Relaxed surfaces of NbMn2Pd9 (P4/mmm)

Miller indices refer to the conventional cell with roughly a = 3.9 Å, c = 11.8 Å. A slab's termination, or an adsorbate's site, needn't be the most stable one. Unless it was free, the lattice is the bulk crystal's, which may come from another functional.

A (223) slab (16 Mn, 8 Nb and 72 Pd atoms, net moment 0.1 μB), relaxed in r2SCAN with the first 48 atoms held:
96
Lattice="5.57 0 0 2.785 24.7304 0 0 0 27.2428" pbc="T T F"
Mn 2.785 2.71 11.322
Pd 5.57 2.733 11.33
Nb 2.785 10.954 11.322
Pd 5.57 10.954 11.322
Mn 2.785 19.197 11.322
Pd 5.57 19.175 11.314
Pd 1.393 0.381 11.965
Pd 4.178 0.381 11.965
Pd 1.393 8.691 11.989
Pd 4.178 8.691 11.989
Pd 4.178 16.901 11.977
Pd 6.963 16.901 11.977
Pd 5.57 6.339 12.625
Mn 2.785 6.362 12.633
Pd 2.785 14.627 12.641
Mn 5.57 14.605 12.633
Pd 2.785 22.849 12.633
Nb 5.57 22.849 12.633
Pd 1.393 4.066 13.288
Pd 4.178 4.066 13.288
Pd 1.393 12.276 13.276
Pd 4.178 12.276 13.276
Pd 4.178 20.585 13.3
Pd 6.963 20.585 13.3
Mn 5.57 1.77 13.943
Pd 2.785 10.013 13.943
Nb 5.57 10.013 13.943
Pd 2.785 18.234 13.935
Mn 5.57 18.256 13.943
Pd 2.785 1.792 13.951
Pd 1.393 7.75 14.61
Pd 4.178 7.75 14.61
Pd 4.178 15.96 14.598
Pd 6.963 15.96 14.598
Pd 4.178 24.171 14.587
Pd 6.963 24.171 14.587
Pd 2.785 5.399 15.246
Mn 5.57 5.421 15.254
Mn 2.785 13.664 15.254
Pd 5.57 13.686 15.262
Nb 2.785 21.908 15.254
Pd 5.57 21.908 15.254
Pd 1.393 3.125 15.909
Pd 4.178 3.125 15.909
Pd 1.393 11.335 15.897
Pd 4.178 11.335 15.897
Pd 4.178 19.644 15.921
Pd 6.963 19.644 15.921
Pd 2.785 24.692 7.397
Nb 5.57 24.615 7.632
Pd 4.168 22.441 8.032
Pd 6.973 22.441 8.032
Pd 2.785 20.09 8.721
Pd 2.785 3.636 8.772
Mn 5.57 20.116 8.824
Mn 5.57 3.588 8.866
Pd 1.402 1.32 9.303
Pd 4.168 1.32 9.303
Pd 4.159 17.814 9.387
Pd 6.982 17.814 9.387
Nb 2.785 23.8 9.931
Pd 5.57 23.771 10.007
Pd 2.785 7.296 10.088
Mn 2.785 15.536 10.089
Pd 5.57 15.492 10.054
Mn 5.57 7.272 10.178
Pd 1.395 5.034 10.614
Pd 4.175 5.034 10.614
Pd 4.16 13.185 10.672
Pd 6.98 13.185 10.672
Pd 4.167 21.526 10.692
Pd 6.973 21.526 10.692
Mn 2.785 17.319 16.488
Pd 5.57 17.329 16.534
Mn 2.785 0.823 16.573
Pd 5.57 0.784 16.58
Pd 5.57 9.105 16.585
Nb 2.785 9.12 16.676
Pd 4.15 23.186 17.137
Pd 6.99 23.186 17.137
Pd 1.407 6.812 17.179
Pd 4.163 6.812 17.179
Pd 4.156 15.022 17.197
Pd 6.984 15.022 17.197
Mn 5.57 12.735 17.767
Mn 2.785 4.461 17.861
Pd 5.57 4.505 17.9
Pd 2.785 12.74 17.861
Pd 1.43 2.219 18.429
Pd 4.14 2.219 18.429
Pd 1.393 10.401 18.572
Pd 4.177 10.401 18.572
Nb 5.57 8.014 18.982
Pd 2.785 8.201 19.231
Pd 1.377 5.953 19.789
Pd 4.193 5.953 19.789
